Relaxed surfaces of AuAgO2Na2 (Fmmm)

Miller indices refer to the conventional cell with roughly a = 13.4 Å, b = 13.2 Å, c = 4.6 Å. A slab's termination, or an adsorbate's site, needn't be the most stable one. Unless it was free, the lattice is the bulk crystal's, which may come from another functional.

A (100) slab (4 Ag, 4 Au, 8 Na and 8 O atoms), relaxed in r2SCAN:
24
Lattice="4.6411 0 0 -2.3206 6.4542 0 0 0 26.2786" pbc="T T F"
Na 0 2.171 7.411
Na 2.321 4.284 7.411
Au 2.321 0 7.639
O 2.321 2.012 7.653
O 0 4.442 7.653
Ag 2.321 2.126 9.746
Ag 0 4.329 9.746
O 2.321 2.023 11.835
O 0 4.431 11.835
Au 2.321 0 11.851
Na 0 2.118 12.076
Na 2.321 4.337 12.076
Na 2.321 2.118 14.202
Na 0 4.337 14.202
Au 0 0 14.428
O 0 2.023 14.443
O 2.321 4.431 14.443
Ag 0 2.126 16.533
Ag 2.321 4.329 16.533
Au 0 0 18.639
O 0 2.012 18.626
O 2.321 4.442 18.626
Na 2.321 2.171 18.867
Na 0 4.284 18.867

A (010) slab (4 Ag, 4 Au, 8 Na and 8 O atoms), relaxed in r2SCAN:
24
Lattice="4.6411 0 0 -2.3206 6.7916 0 0 0 25.545" pbc="T T F"
Na 2.321 2.388 7.427
Na 0 4.404 7.427
Ag 0 0 7.47
O 0 2.075 7.507
O 2.321 4.717 7.507
Au 0 2.101 9.54
Au 2.321 4.691 9.54
O 0 2.09 11.566
O 2.321 4.702 11.566
Ag 0 0 11.679
Na 2.321 2.335 11.661
Na 0 4.457 11.661
Ag 2.321 0 13.866
Na 0 2.335 13.884
Na 2.321 4.457 13.884
O 2.321 2.09 13.979
O 0 4.702 13.979
Au 2.321 2.101 16.005
Au 0 4.691 16.005
O 2.321 2.075 18.038
O 0 4.717 18.038
Ag 2.321 0 18.075
Na 0 2.388 18.119
Na 2.321 4.404 18.119
